Relaxed structures: amorphous SiO2/HfO2 with an oxide layer of 75% Zr and 25% Te

Each slab has the added oxide between SiO2 below and HfO2 above. Learned potentials melted, quenched and relaxed it. DFT then relaxed only its middle, for up to 12 steps.

A slab (Hf24O112Si24Te2Zr6), relaxed in r2SCAN:
168
Lattice="10.5 0 0 0 10.5 0 0 0 30" pbc="T T F"
O 4.05 3.231 5.498
O 6.595 4.036 5.571
O 1.349 4.02 5.751
O 7.47 6.649 5.761
O 6.12 1.372 5.908
O 5.039 7.69 5.916
O 3.249 5.728 5.981
Si 5.555 2.891 6.083
O 6.96 9.418 6.118
Si 2.902 4.169 6.231
O 9.084 4.483 6.169
Si 7.578 5.099 6.335
Si 6.583 7.89 6.397
O 8.576 0.774 6.589
Si 0.034 3.964 6.735
Si 3.808 7.034 6.745
Si 7.029 0.372 6.844
O 2.605 8.134 6.855
O 0.008 2.388 7.123
O 0.534 10.145 7.087
Si 9.966 0.881 7.399
O 5.448 2.96 7.689
Si 1.488 8.949 7.741
O 2.979 3.756 7.822
O 0.316 5.029 7.927
O 6.995 5.216 7.87
O 6.71 7.757 8.022
O 4.504 6.445 8.119
O 0.514 7.755 8.297
O 6.599 0.377 8.468
Si 4.164 3.02 8.646
Si 6.077 6.374 8.589
O 2.411 9.719 8.826
O 9.461 0.794 8.929
Si 0.559 6.25 8.938
O 3.743 1.508 9.055
Si 3.389 0.099 9.791
O 9.692 6.276 9.855
Si 6.258 0.317 10.016
O 4.546 3.781 10.012
O 1.797 6.126 9.983
O 4.88 9.973 10.144
O 6.114 6.302 10.186
Si 9.145 0.117 10.396
O 6.247 1.82 10.602
O 9.921 9.25 10.715
O 7.595 10.14 10.655
O 2.667 0.403 11.159
Si 5.391 3.051 11.223
Zr 9.293 7.439 11.356
O 9.459 1.322 11.487
Te 10.24 3.053 11.526
Si 1.943 6.636 11.533
O 6.447 4.18 11.727
Si 6.365 5.808 11.727
O 2.596 8.071 11.852
O 7.737 6.538 12.159
O 0.454 6.868 12.232
O 4.4 2.449 12.313
O 1.329 2.748 12.365
O 2.735 5.536 12.387
O 5.205 6.223 12.771
Zr 2.839 1.365 12.906
O 9.295 3.694 13.013
O 0.944 0.094 13.067
Si 3.854 5.797 13.559
Zr 1.831 8.718 13.599
O 3.262 9.993 14.031
O 9.543 9.48 14.246
Si 0.057 0.287 14.404
O 3.834 4.504 14.459
O 9.952 1.756 14.641
Si 9.237 3.208 14.603
O 3.471 7.069 14.571
O 3.125 1.94 14.832
O 7.674 3.077 14.983
O 1.105 7.413 15.069
O 7.622 10.45 15.54
O 9.918 4.321 15.554
O 1.054 10.326 15.585
O 8.676 7.23 15.66
Si 2.437 7.011 15.92
Zr 3.076 0.198 16.067
Te 8.87 9.093 16.085
O 5.045 0.147 16.213
Zr 3.433 3.545 16.171
O 5.344 3.391 16.328
Si 6.92 3.218 16.416
O 2.526 5.539 16.669
Si 6.503 0.041 16.84
Hf 9.325 5.77 16.809
O 2.699 8.356 16.856
O 2.448 1.853 17.071
O 7.563 4.625 17.067
O 7.061 8.881 17.115
O 7.128 1.72 17.153
O 0.304 6.186 18.132
O 3.413 3.662 18.581
O 8.442 6.769 18.625
O 3.37 10.378 18.633
O 6.07 10.475 18.602
O 0.844 10.393 18.712
O 0.842 3.356 18.788
O 6.064 3.356 18.941
O 5.962 6.815 18.871
Hf 2.15 8.752 18.903
O 8.511 10.359 18.925
Zr 1.934 1.624 19.022
O 8.567 3.341 18.998
Hf 1.964 5.105 18.965
O 3.014 6.883 19.024
Hf 7.162 8.54 19.145
Hf 7.115 5.074 19.211
Hf 7.287 1.674 19.293
O 0.508 8.392 20.121
Hf 9.824 6.762 20.226
Hf 4.572 3.406 20.309
Hf 4.546 6.851 20.343
Hf 9.939 10.291 20.276
Hf 4.619 10.423 20.285
Hf 9.98 3.337 20.362
O 0.541 5.179 20.523
O 5.702 8.695 20.515
O 0.495 1.561 20.554
O 5.758 1.574 20.637
O 3.231 1.664 20.663
O 5.688 5.123 20.673
O 8.503 8.491 20.73
O 3.194 8.774 20.713
O 3.186 5.044 20.756
O 8.443 5.186 20.771
O 8.545 1.58 20.854
O 4.373 3.363 22.439
O 9.622 3.364 22.434
O 4.37 6.861 22.432
O 9.62 6.862 22.427
O 4.375 10.366 22.438
O 9.624 10.367 22.431
O 1.843 3.364 22.633
O 7.092 3.361 22.631
O 1.839 6.864 22.622
O 7.09 6.863 22.621
O 1.845 10.366 22.632
O 7.092 10.362 22.629
Hf 2.959 1.615 22.923
Hf 8.208 1.613 22.916
Hf 2.956 5.115 22.916
Hf 8.206 5.113 22.91
Hf 2.956 8.613 22.914
Hf 8.206 8.612 22.908
Hf 0.367 3.363 24.022
Hf 5.62 3.362 24.024
Hf 0.367 6.863 24.014
Hf 5.62 6.861 24.017
Hf 0.37 10.362 24.019
Hf 5.621 10.36 24.023
O 1.513 1.614 24.446
O 4.322 1.616 24.402
O 6.765 1.61 24.442
O 9.571 1.615 24.393
O 1.512 5.116 24.44
O 4.321 5.116 24.394
O 6.764 5.114 24.438
O 9.569 5.118 24.39
O 1.514 8.61 24.439
O 4.322 8.611 24.389
O 6.766 8.609 24.439
O 9.572 8.614 24.384

A slab (Hf24O112Si24Te2Zr6), relaxed in r2SCAN:
168
Lattice="10.5 0 0 0 10.5 0 0 0 29" pbc="T T F"
O 5.556 5.339 5.1
O 2.915 6.08 5.127
O 3.831 10.454 5.139
O 4.749 7.971 5.22
O 6.627 9.704 5.243
O 1.243 9.675 5.374
Si 4.431 6.442 5.605
O 9.223 9.119 5.642
O 7.293 3.114 5.652
Si 5.069 9.499 5.679
O 1.045 4.351 5.76
O 0.517 7.113 5.759
Si 2.395 0.167 5.937
O 1.891 1.73 5.992
Si 1.555 5.878 6.016
O 9.864 2.401 6.063
Si 6.113 4.17 6.098
Si 0.204 8.68 6.15
Si 7.862 9.688 6.32
Si 0.844 2.901 6.497
Si 8.362 2.306 6.629
O 4.822 3.277 6.57
O 8.015 0.734 6.808
O 4.457 6.346 7.219
O 5.171 9.845 7.278
O 6.718 4.893 7.437
O 2.683 10.059 7.424
O 7.599 8.615 7.535
O 1.917 5.953 7.597
O 0.293 8.938 7.757
O 8.348 3.036 8.1
O 0.941 3.118 8.11
Si 4.509 2.993 8.15
O 3.85 1.557 8.349
Si 3.371 5.82 8.282
Si 4.021 10.445 8.259
Si 7.117 3.914 8.681
O 3.652 4.265 8.699
O 5.859 2.974 8.996
Si 7.653 8.616 9.22
Si 0.237 8.749 9.386
O 3.606 6.761 9.569
Si 0.818 3.228 9.698
O 9.179 8.62 9.712
O 4.051 9.781 9.673
O 7.058 10.008 9.844
O 7.706 4.424 10.101
O 1.201 4.744 10.075
O 0.899 7.408 10.053
O 6.99 7.376 10.07
O 0.829 10.076 10.123
O 9.838 2.839 10.16
O 1.709 2.095 10.438
O 7.415 1.912 10.677
Si 8.433 3.149 10.843
Si 1.073 6.072 10.989
Si 6.993 0.446 11.161
Si 1.267 0.724 11.21
Si 3.813 6.889 11.169
Si 3.986 9.941 11.257
O 5.218 6.232 11.637
O 5.362 0.266 11.667
Si 6.678 7.036 11.689
O 3.803 8.415 11.719
O 2.712 0.236 11.838
O 2.495 6.19 11.81
O 10.406 5.811 12.046
O 0.2 0.954 12.399
O 8.745 3.373 12.393
O 6.45 8.437 12.439
O 7.781 0.275 12.579
O 7.696 6.119 12.576
Zr 9.226 5.163 13.465
Zr 6.129 9.968 13.722
Zr 9.451 1.846 13.787
Te 4.092 4.042 14.135
O 5.981 1.525 14.2
O 0.258 3.289 14.157
O 4.161 9.613 14.288
O 2.95 2.639 14.49
Te 2.37 9.775 14.721
O 8.191 3.312 14.835
O 2.902 5.331 14.764
O 10.243 6.237 14.834
O 6.899 8.86 15.161
O 10.448 1.118 15.512
O 2.166 8.131 15.605
O 5.102 3.952 15.742
Zr 6.705 2.372 15.771
Hf 1.352 2.578 15.794
Hf 1.423 6.196 15.815
O 8.021 0.581 15.918
O 2.593 0.583 16.108
Si 6.97 9.739 16.492
O 5.758 0.413 16.581
O 0.748 4.355 16.599
Hf 9.491 0.697 17.41
O 8.302 2.642 17.531
O 2.988 2.697 17.488
O 8.32 9.326 17.475
O 3.175 6.015 17.601
Zr 4.092 0.867 17.684
O 0.693 6.623 17.677
O 6.044 8.835 17.663
O 0.357 2.241 17.794
O 5.624 2.594 17.805
O 8.646 5.958 17.838
O 5.7 5.952 17.893
O 3.412 9.43 17.942
O 0.323 9.588 17.85
Hf 9.604 4.158 17.988
Hf 4.403 4.305 18.055
Hf 4.396 7.66 18.211
Zr 9.632 7.817 18.219
O 8.193 0.688 19.154
Hf 7.017 2.412 19.299
Hf 1.71 2.478 19.325
Hf 7.105 5.922 19.333
Hf 1.819 6.026 19.308
Hf 1.771 9.593 19.33
O 2.939 0.879 19.392
Hf 6.994 9.49 19.382
O 8.156 4.145 19.542
O 2.923 4.269 19.494
O 0.355 4.306 19.612
O 2.905 7.683 19.615
O 8.15 7.763 19.61
O 5.673 0.652 19.684
O 5.623 4.224 19.766
O 5.599 7.741 19.841
O 0.371 7.787 19.832
O 0.507 0.744 19.869
O 1.538 2.485 21.44
O 6.788 2.485 21.438
O 1.539 5.985 21.442
O 6.789 5.987 21.44
O 1.542 9.48 21.445
O 6.79 9.483 21.441
O 4.261 2.493 21.634
O 9.511 2.484 21.632
O 4.26 5.996 21.636
O 9.512 5.988 21.636
O 4.261 9.49 21.635
O 9.513 9.484 21.635
Hf 0.127 0.736 21.923
Hf 5.376 0.741 21.922
Hf 0.126 4.236 21.923
Hf 5.376 4.244 21.922
Hf 0.13 7.736 21.927
Hf 5.379 7.742 21.924
Hf 2.791 2.491 23.024
Hf 8.039 2.484 23.023
Hf 2.791 5.992 23.028
Hf 8.041 5.986 23.025
Hf 2.794 9.489 23.029
Hf 8.042 9.484 23.025
O 1.496 0.741 23.397
O 3.937 0.743 23.447
O 6.744 0.739 23.396
O 9.186 0.735 23.447
O 1.495 4.242 23.398
O 3.937 4.243 23.448
O 6.745 4.24 23.396
O 9.186 4.233 23.446
O 1.5 7.736 23.403
O 6.749 7.737 23.398
O 3.943 7.743 23.455
O 9.191 7.737 23.453

A slab (Hf24O112Si24Te2Zr6), relaxed in r2SCAN:
168
Lattice="10.5 0 0 0 10.5 0 0 0 29" pbc="T T F"
O 7.792 6.409 5.11
O 9.318 0.576 5.223
O 5.131 6.697 5.218
O 0.735 9.336 5.247
O 4.4 3.028 5.3
O 6.5 4.325 5.263
O 9.634 3.344 5.393
O 7.236 1.981 5.548
O 1.735 3.892 5.485
O 2.828 7.731 5.507
O 10.344 5.91 5.601
Si 6.416 5.857 5.684
Si 8.843 1.992 5.883
Si 5.953 2.95 5.864
O 9.013 8.357 5.863
Si 0.259 4.372 6.004
Si 9.833 9.723 5.959
Si 9.035 6.769 6.065
Si 2.049 9.017 6.104
Si 3.193 3.701 6.213
O 2.794 10.474 6.212
Si 3.943 6.858 6.32
O 3.531 5.275 6.694
O 3.059 2.506 7.335
O 6.294 5.914 7.314
O 9.304 1.963 7.452
O 5.747 2.725 7.453
Si 2.815 0.906 7.565
O 0.318 4.396 7.631
O 8.743 6.346 7.638
O 4.352 7.884 7.556
O 1.593 8.544 7.587
O 9.842 10.011 7.56
Si 10.226 0.905 8.286
O 1.346 0.961 8.256
O 3.918 0.04 8.45
Si 7.461 5.685 8.416
O 7.516 4.09 8.733
Si 4.112 8.915 8.845
Si 6.443 2.877 8.923
O 2.608 4.697 9.001
Si 1.007 4.941 8.98
Si 1.314 8.104 9.126
O 0.852 6.55 9.193
O 7.182 1.568 9.517
O 7.132 6.577 9.707
O 2.81 8.406 9.723
O 9.805 1.217 9.792
O 5.419 8.695 9.803
O 5.286 3.313 9.962
O 0.185 8.925 9.95
O 0.402 4.057 10.196
Zr 3.892 4.601 10.422
Si 8.377 1.22 10.58
Si 5.977 7.354 10.556
O 4.719 6.345 10.731
O 8.34 10.107 10.957
Si 9.701 9.225 11.226
Si 0.995 3.571 11.642
O 8.389 2.287 11.794
O 2.523 4.129 11.757
O 9.294 7.763 11.826
O 0.989 1.976 11.902
O 6.66 7.614 12.002
O 0.059 10.066 12.291
Si 8.069 7.115 12.701
O 0.059 4.241 12.756
O 8.061 5.497 12.838
Si 0.54 0.903 13.038
Te 1.581 6.68 13.266
Zr 8.811 3.523 13.384
Te 5.574 4.78 13.582
O 1.841 0.592 13.926
O 9.814 1.496 13.977
O 4.23 3.509 14.029
O 6.842 3.513 14.01
O 3.329 6.481 14.019
O 1.198 8.367 14.033
O 8.155 7.746 14.197
O 0.474 6.038 14.61
O 3.665 9.237 14.884
O 5.765 6.061 15.034
Si 2.734 0.021 15.141
Si 3.922 2.915 15.543
O 3.668 1.303 15.583
O 8.963 3.399 15.59
Hf 3.997 7.464 15.723
Zr 0.31 7.867 15.808
Zr 8.81 1.182 15.868
O 2.591 3.722 15.974
Zr 7.396 7.284 15.982
O 9.49 9.61 16.166
O 5.776 8.405 16.271
O 1.718 9.977 16.324
O 5.194 3.357 16.432
O 9.366 6.466 16.442
O 7.127 0.457 16.545
O 2.083 6.939 16.478
Hf 9.049 4.587 17.275
Hf 2.266 5.005 17.421
O 7.165 5.835 17.473
O 4.249 6.169 17.457
O 9.589 1.423 17.644
O 7.704 8.351 17.85
O 0.432 4.068 17.882
Zr 6.006 9.806 17.907
O 7.48 3.421 17.997
Hf 5.647 4.507 18.021
O 0.395 8.311 17.977
O 3.895 8.854 17.974
Hf 2.047 9.745 18.302
Hf 9.297 9.77 18.259
O 3.696 3.94 18.441
O 2.481 1.156 18.501
O 5.321 1 18.793
O 7.678 0.094 19.14
O 9.199 5.875 19.202
O 2.111 6.093 19.215
O 0.358 0.095 19.286
Hf 0.43 2.134 19.289
Hf 4.003 7.237 19.327
Hf 7.326 2.021 19.436
Hf 7.437 7.022 19.417
Hf 3.826 2.254 19.467
O 5.671 5.971 19.6
Hf 0.339 7.005 19.552
O 5.759 8.493 19.771
O 5.704 3.25 19.905
O 9.165 2.865 19.952
O 9.175 8.379 19.956
O 2.212 8.492 19.957
O 2.012 3.102 20.055
O 0.405 1.983 21.582
O 3.903 1.984 21.582
O 7.404 1.985 21.583
O 0.405 7.235 21.574
O 3.906 7.236 21.574
O 7.407 7.236 21.575
O 0.406 4.51 21.772
O 3.902 4.51 21.769
O 7.404 4.512 21.771
O 0.405 9.762 21.771
O 3.91 9.763 21.77
O 7.408 9.765 21.768
Hf 2.154 3.393 22.064
Hf 5.653 3.396 22.061
Hf 9.154 3.395 22.063
Hf 2.158 8.647 22.054
Hf 5.658 8.647 22.055
Hf 9.156 8.647 22.057
Hf 0.406 0.73 23.165
Hf 3.908 0.731 23.164
Hf 7.407 0.731 23.165
Hf 0.406 5.983 23.159
Hf 3.904 5.983 23.157
Hf 7.405 5.984 23.159
O 2.153 2.024 23.54
O 5.651 2.028 23.537
O 9.157 2.026 23.537
O 2.154 7.276 23.527
O 5.655 7.279 23.529
O 9.158 7.277 23.531
O 2.156 4.834 23.589
O 5.653 4.838 23.583
O 9.154 4.836 23.586
O 2.158 10.081 23.584
O 5.66 10.084 23.586
O 9.154 10.082 23.589

A slab (Hf24O112Si24Te2Zr6), relaxed in r2SCAN:
168
Lattice="10.5 0 0 0 10.5 0 0 0 30" pbc="T T F"
O 3.676 7.601 5.476
O 3.082 10.198 5.609
O 5.307 5.463 5.691
O 2.122 2.226 5.772
O 2.661 4.949 5.766
O 0.123 4.007 5.967
O 5.762 9.239 5.982
Si 3.829 6.07 6.073
O 0.396 0.261 6.2
O 7.866 4.524 6.224
O 7.292 7.121 6.216
Si 4.127 9.036 6.155
Si 1.979 0.696 6.348
O 8.884 2.026 6.325
Si 1.704 3.715 6.329
O 8.358 9.813 6.279
Si 9.169 3.607 6.65
Si 6.698 5.622 6.572
Si 7.172 8.71 6.648
Si 9.377 0.523 6.778
O 3.804 6.419 7.655
O 4.008 9.13 7.771
O 2.336 0.606 7.943
O 1.901 3.538 7.931
O 6.119 5.39 8.123
O 9.402 3.874 8.235
O 7.287 8.563 8.282
O 9.405 0.626 8.405
O 8.967 6.445 8.518
Si 4.685 5.792 8.847
Si 3.455 10.267 8.767
Si 9.754 5.168 9.14
O 0.86 5.498 9.192
Si 8.414 7.812 9.193
O 4.608 0.813 9.289
Si 2.032 4.314 9.322
O 3.622 4.679 9.461
O 7.296 0.42 9.601
O 9.387 8.979 9.692
Si 8.855 0.035 9.752
O 4.836 6.788 10.083
O 2.753 9.749 10.122
Si 5.86 0.448 10.312
O 1.623 3.291 10.515
O 7.498 7.398 10.482
O 9.291 5.064 10.681
O 5.709 9.46 10.939
O 9.44 0.689 11.09
O 5.993 1.548 11.486
Si 4.309 6.846 11.617
Si 6.691 8.295 11.562
Si 2.372 9.269 11.604
O 2.952 7.728 11.707
O 0.747 9.355 11.806
Si 1.272 2.904 12.047
O 7.658 3.645 11.98
Si 9.067 4.465 12.171
Si 10.411 0.176 12.289
O 3.842 5.48 12.274
O 1.059 1.336 12.41
O 5.623 7.397 12.396
Si 6.51 2.644 12.523
O 10.357 3.527 12.477
O 7.844 8.916 12.477
O 2.514 3.393 12.965
O 5.181 3.435 12.98
O 2.952 9.815 13.008
Si 3.84 4.267 13.318
O 9.04 5.427 13.473
O 9.508 10.426 13.621
O 1.243 6.867 13.74
O 7.133 2.075 13.944
Si 8.361 9.261 13.989
Zr 2.582 8.225 14.273
O 9.172 8.086 14.724
O 6.976 9.495 14.812
O 3.862 4.633 14.884
Zr 10.222 6.411 14.855
O 4.248 7.35 14.869
Te 6.946 3.491 15.262
Te 1.834 2.314 15.6
Hf 5.542 8.617 15.901
O 3.97 9.831 15.861
O 1.298 0.548 15.979
O 1.582 8.254 15.995
O 0.97 5.215 16.086
O 8.468 3.318 16.295
O 6.119 6.358 16.395
O 6.057 2.429 16.516
Zr 4.214 5.822 16.536
O 3.278 2.506 16.735
O 0.468 2.747 16.844
O 9.169 6.094 17.025
Zr 2.413 9.63 17.132
O 4.056 7.733 17.517
O 6.826 8.539 17.481
Zr 0.042 4.69 17.709
O 8.425 0.713 17.785
O 0.169 9.629 17.936
Hf 10.41 1.12 18.024
Hf 7.45 6.619 17.966
Zr 7.299 2.592 18.166
O 4.304 4.706 18.178
O 2.1 0.946 18.479
O 7.057 4.653 18.455
O 9.307 3.092 18.739
Hf 3.411 2.766 18.782
O 1.768 3.908 18.856
O 5.44 10.161 18.883
Hf 7.51 9.749 18.994
O 8.663 8.001 19.149
O 2.327 8.911 19.07
O 0.614 6.19 19.159
O 5.463 2.628 19.291
Hf 0.158 8.159 19.264
Hf 4.328 8.047 19.542
O 5.95 6.718 19.562
O 7.5 1.349 19.999
O 0.059 1.175 20.063
Hf 5.671 4.736 20.074
O 3.187 6.703 20.285
Hf 2.035 0.058 20.388
O 3.521 1.491 20.459
Hf 1.935 5.168 20.464
Hf 5.46 0.738 20.57
Hf 9.171 2.552 20.696
O 3.727 4.131 20.769
O 7.32 3.874 20.941
O 0.445 9.161 20.894
O 3.859 9.523 20.947
O 6.903 9.527 20.872
O 0.173 3.943 21
O 1.981 0.185 22.575
O 5.481 0.188 22.57
O 8.972 0.187 22.572
O 1.983 5.437 22.579
O 5.485 5.439 22.581
O 8.974 5.438 22.583
O 1.985 2.908 22.768
O 5.482 2.911 22.773
O 8.98 2.911 22.771
O 1.984 8.158 22.771
O 5.486 8.157 22.774
O 8.983 8.157 22.771
Hf 0.233 4.024 23.06
Hf 3.734 4.024 23.062
Hf 7.231 4.027 23.065
Hf 0.232 9.272 23.056
Hf 3.736 9.271 23.055
Hf 7.233 9.273 23.055
Hf 1.983 1.435 24.158
Hf 5.481 1.433 24.158
Hf 8.979 1.437 24.157
Hf 1.984 6.687 24.163
Hf 5.485 6.686 24.168
Hf 8.982 6.688 24.167
O 0.225 0.14 24.528
O 3.735 0.138 24.528
O 7.228 0.14 24.529
O 0.234 5.39 24.535
O 3.733 5.39 24.537
O 7.23 5.391 24.545
O 0.234 2.581 24.58
O 3.73 2.58 24.587
O 7.231 2.582 24.587
O 0.234 7.833 24.585
O 3.734 7.832 24.585
O 7.236 7.835 24.59

A slab (Hf24O112Si24Te2Zr6), relaxed in r2SCAN:
168
Lattice="10.5 0 0 0 10.5 0 0 0 30" pbc="T T F"
O 2.317 4.683 5.386
O 10.159 4.002 5.548
O 4.77 3.497 5.579
O 4.715 6.122 5.657
O 7.372 3.883 5.938
Si 3.841 4.795 5.978
O 1.594 2.268 6.16
Si 1.159 3.825 6.174
O 6.919 7.622 6.19
O 6.469 1.469 6.412
O 2.811 0.039 6.532
Si 6.066 3.047 6.462
Si 8.874 3.632 6.5
O 8.157 9.908 6.533
Si 5.41 7.195 6.666
O 4.389 8.449 6.734
O 8.982 2.022 6.793
O 9.612 7.793 6.947
Si 7.846 0.887 7.089
Si 8.081 8.376 7.074
Si 2.26 1.358 7.308
Si 3.17 9.232 7.425
O 3.602 4.779 7.577
O 1.856 8.238 7.592
O 1.033 4.197 7.761
O 8.996 4.578 7.822
O 5.712 3.369 8.034
O 3.384 2.216 8.121
Si 0.318 7.854 8.068
O 5.585 6.609 8.181
O 1.217 0.791 8.411
Si 4.162 3.597 8.52
O 7.567 8.204 8.633
O 7.768 0.681 8.674
Si 10.361 4.846 8.675
O 0.245 6.421 8.841
O 3.718 9.927 8.802
O 10.392 9.069 9.044
Si 6.755 6.92 9.268
O 7.622 5.579 9.367
Si 0.513 10.49 9.593
O 7.864 2.875 10.037
O 9.887 1.006 10.146
Si 8.292 1.32 10.06
O 4.028 3.771 10.114
O 9.881 4.424 10.173
Si 8.229 4.417 10.319
Si 3.389 10.277 10.371
O 4.192 1.162 10.618
O 1.765 10.31 10.61
O 6.269 7.128 10.815
Si 4.082 2.631 11.293
O 7.736 0.67 11.443
O 3.842 9.268 11.58
O 7.555 4.876 11.714
Si 6.638 6.188 12.105
O 2.687 2.563 12.163
O 5.232 2.965 12.345
O 9.722 9.656 12.294
Si 8.708 0.361 12.72
O 1.617 8.649 12.903
O 5.402 5.681 12.975
Si 3.113 9.207 13.047
O 10.175 7.091 13.136
O 7.607 6.969 13.152
Si 0.069 8.666 13.288
O 9.369 1.677 13.36
O 2.899 0.256 13.581
Si 2.658 1.848 13.615
Si 8.936 6.331 13.816
O 9.128 4.738 13.858
O 7.698 10.254 13.907
Zr 5.27 4.02 14.097
O 3.932 8.325 14.115
O 1.351 2.379 14.418
O 3.819 2.41 14.639
O 3.485 4.878 14.648
Te 6.211 0.725 14.745
O 6.685 2.524 14.687
Hf 9.934 3.126 14.657
O 10.149 9.195 14.75
O 8.858 6.767 15.412
Zr 3.628 6.818 15.492
O 1.753 7.245 15.675
O 0.693 4.466 15.84
O 5.99 5.203 15.932
Zr 2.574 3.567 16.024
Zr 8.724 9.328 16.168
O 7.056 0.304 16.332
O 9.14 2.714 16.384
Hf 0.258 6.358 16.589
Hf 7.422 6.18 16.887
Te 1.952 10.397 16.855
O 9.851 0.137 17.096
O 1.49 1.712 17.117
O 3.14 5.223 17.102
O 4.419 7.655 17.108
O 7.196 8.148 17.128
O 3.796 0.141 17.21
O 4.088 2.87 17.291
O 9.925 8.118 17.303
O 9.066 5.352 17.677
Hf 9.833 1.884 17.971
Zr 4.624 4.628 18.327
Hf 4.843 1.37 18.508
O 0.918 6.451 18.492
Hf 5.443 8.364 18.609
O 1.51 9.82 18.627
O 6.246 6.228 18.714
O 6.012 3.059 18.825
O 6.168 10.277 18.788
O 0.55 3.248 18.946
Hf 0.008 8.309 19.26
O 8.44 1.73 19.456
Hf 10.281 5.094 19.479
O 9.186 9.672 19.717
O 3.501 4.151 19.777
O 3.978 8.95 19.806
O 3.449 1.358 19.863
O 9.282 6.911 20.056
O 8.556 4.53 20.32
Zr 7.489 10.233 20.378
Hf 2.022 2.986 20.467
Hf 7.212 3.043 20.453
Hf 7.418 6.315 20.528
Hf 2.475 10.031 20.524
O 6.632 8.261 20.579
O 1.145 8.53 20.897
O 1.158 1.204 20.968
O 6.279 1.307 21.005
O 0.969 4.665 21.01
O 6.165 4.784 21.004
O 2.258 3.03 22.607
O 7.509 3.027 22.611
O 2.254 6.538 22.605
O 7.506 6.527 22.61
O 2.26 10.029 22.603
O 7.511 10.022 22.611
O 4.985 3.029 22.805
O 10.233 3.031 22.799
O 4.981 6.529 22.802
O 10.229 6.531 22.799
O 4.986 10.028 22.804
O 10.234 10.03 22.798
Hf 0.851 1.28 23.088
Hf 6.1 1.278 23.097
Hf 0.847 4.782 23.09
Hf 6.097 4.781 23.095
Hf 0.85 8.28 23.087
Hf 6.099 8.278 23.095
Hf 3.513 3.028 24.192
Hf 8.765 3.027 24.192
Hf 3.51 6.53 24.19
Hf 8.763 6.529 24.191
Hf 3.513 10.027 24.189
Hf 8.768 10.026 24.191
O 2.222 1.281 24.56
O 4.662 1.278 24.617
O 7.474 1.28 24.566
O 9.914 1.277 24.612
O 2.218 4.784 24.561
O 4.659 4.779 24.617
O 7.472 4.781 24.565
O 9.912 4.779 24.614
O 2.221 8.285 24.561
O 4.661 8.277 24.617
O 7.472 8.278 24.567
O 9.914 8.279 24.614
